Relaxed structures: Im-3m Mo(100) on Fm-3m TaN(100)

1 cell of Mo(100) on 1 of TaN(100), with [010] along [011]; the film is strained by −1.5% and −1.5% in the plane and +1.0% along its normal. The learned potential PET-MAD placed the film on the substrate, for up to three pairs of terminations. DFT then relaxed up to 6 Å on each side of the interface, with the rest of the substrate held and the rest of the film rigid, and the same atoms of each slab alone.

The interface (Mo8N6Ta6), relaxed in r2SCAN+rVV10:
20
Lattice="3.1032 0 0 0 3.1032 0 0 0 38.4" pbc="T T F"
N 2.826 3.003 7.102
Ta 1.272 1.448 7.463
Ta 2.865 3.025 9.388
N 1.314 1.476 9.639
N 2.802 3.01 11.643
Ta 1.259 1.462 11.854
Ta 2.903 0.184 13.903
N 1.355 1.75 13.918
Ta 1.301 1.506 15.995
N 2.859 3.083 16.184
N 1.315 1.571 18.156
Ta 2.867 0.022 18.471
Mo 1.31 1.557 20.302
Mo 2.859 0.005 21.843
Mo 1.306 1.551 23.467
Mo 2.857 3.103 25.014
Mo 1.304 1.548 26.635
Mo 2.857 3.1 28.189
Mo 1.307 1.547 29.861
Mo 2.866 3.102 31.252

The strained slab of Im-3m Mo(100) alone (Mo8), relaxed in r2SCAN+rVV10:
8
Lattice="3.1032 0 0 0 3.1032 0 0 0 24" pbc="T T F"
Mo 1.285 1.506 6.645
Mo 2.832 3.056 8.027
Mo 1.28 1.504 9.667
Mo 2.83 3.056 11.199
Mo 1.279 1.504 12.804
Mo 2.832 3.056 14.357
Mo 1.282 1.503 16.03
Mo 2.841 3.058 17.42
